Relaxed structures: GaAs0.1875Sb0.8125/In0.75Al0.25As on InP(110)

Each layer is strained to the substrate's lattice, and an alloy is one quasirandom cell.

A superlattice of the two layers (Al8As38Ga32In24Sb26), relaxed in r2SCAN:
128
Lattice="8.3226 0 0 0 11.77 0 0 0 34.3812" pbc="T T T"
Ga 4.141 0.034 0.959
Ga 4.048 5.912 1.03
Sb 2.037 10.275 0.986
Ga 0.027 0.167 1.117
Sb 6.266 4.529 1.116
Ga 0.1 6.02 1.07
Sb 6.287 10.361 1.119
As 2.044 4.511 1.167
Sb 4.144 1.547 3.101
As 0.025 7.415 3.147
As 0.034 1.567 3.163
Ga 6.339 2.96 3.199
Ga 2.001 3.05 3.156
Sb 4.148 7.425 3.164
Ga 6.347 8.839 3.228
Ga 1.988 8.875 3.194
Ga 0.015 0.218 5.246
Ga 0.006 6.064 5.219
Ga 4.15 0.117 5.297
Sb 6.277 4.474 5.334
Ga 4.161 5.968 5.318
Sb 2.046 10.383 5.325
Sb 2.051 4.481 5.361
Sb 6.279 10.382 5.356
Sb 0.016 1.565 7.522
Sb 4.14 1.574 7.509
Ga 6.259 3.08 7.542
Sb 0.014 7.392 7.503
Sb 4.147 7.412 7.516
Ga 2.057 8.964 7.521
Ga 2.054 3.154 7.64
Ga 6.266 8.94 7.555
Ga 4.162 0.084 9.675
As 2.039 4.5 9.716
Sb 6.258 4.494 9.733
Ga 4.054 5.897 9.68
Ga 0.079 5.988 9.749
Sb 2.045 10.367 9.732
Sb 6.278 10.369 9.735
Ga 0.001 0.19 9.758
Ga 1.998 3.067 11.744
As 0.023 1.599 11.779
Sb 4.143 1.572 11.808
As 0.021 7.401 11.799
Sb 4.143 7.397 11.815
Ga 6.337 8.816 11.842
Ga 6.332 2.982 11.869
Ga 1.987 8.854 11.878
Ga 0.011 0.216 13.821
Ga 4.149 0.078 13.946
Ga 0.003 6.087 13.88
Sb 2.037 4.481 13.975
Sb 6.283 4.487 14.024
Ga 4.157 5.96 13.975
Sb 2.03 10.366 14.025
Sb 6.288 10.376 13.966
Sb 4.162 1.528 16.139
Sb 8.316 1.515 16.1
Sb 8.315 7.424 16.146
Sb 4.164 7.456 16.127
Ga 2.064 3.052 16.195
Ga 6.254 3.061 16.235
Ga 6.258 8.988 16.212
Ga 2.06 8.968 16.265
As 2.092 4.28 18.3
As 6.226 4.264 18.349
As 6.228 10.162 18.344
In 4.165 5.833 18.391
In 8.316 5.802 18.43
As 2.09 10.162 18.393
In 8.32 11.695 18.392
In 4.161 11.733 18.459
In 2.101 2.906 20.537
In 6.22 8.717 20.536
As 0.003 1.386 20.558
In 6.215 2.898 20.596
As 4.159 7.145 20.65
In 2.099 8.721 20.596
As 4.148 1.304 20.718
As 8.321 7.187 20.664
As 2.078 4.49 22.644
As 6.145 10.276 22.637
As 6.243 4.527 22.679
Al 0.017 5.843 22.708
Al 4.143 5.831 22.707
In 0.026 11.664 22.694
Al 4.142 11.66 22.723
As 2.183 10.185 22.785
As 4.162 1.303 24.719
In 2.102 2.898 24.734
In 6.221 2.898 24.737
As 4.062 7.247 24.719
As 0.1 7.273 24.714
In 6.23 8.718 24.733
As 0 1.389 24.815
Al 2.097 8.711 24.759
As 2.084 10.053 26.829
As 2.091 4.274 26.95
As 6.236 4.306 26.926
In 0.018 5.838 26.947
In 4.149 5.836 26.942
As 6.245 10.135 26.93
In 4.142 11.662 26.945
In 0.025 11.66 26.954
As 0.007 1.343 29.14
In 6.223 2.881 29.119
In 2.096 8.73 29.098
In 6.229 8.738 29.131
As 4.154 1.269 29.206
In 2.1 2.874 29.15
As 0.001 7.194 29.214
As 4.164 7.169 29.198
As 2.086 4.484 31.222
As 6.24 4.513 31.188
Al 0.019 5.819 31.248
Al 4.146 5.827 31.244
As 6.141 10.28 31.235
As 2.191 10.19 31.278
In 0.03 11.663 31.317
Al 4.14 11.679 31.258
Al 2.092 8.69 33.215
As 4.134 1.342 33.263
In 6.221 2.908 33.253
As 0.114 7.233 33.278
As 4.051 7.2 33.299
In 6.236 8.674 33.293
As 0.02 1.438 33.424
In 2.095 2.995 33.381
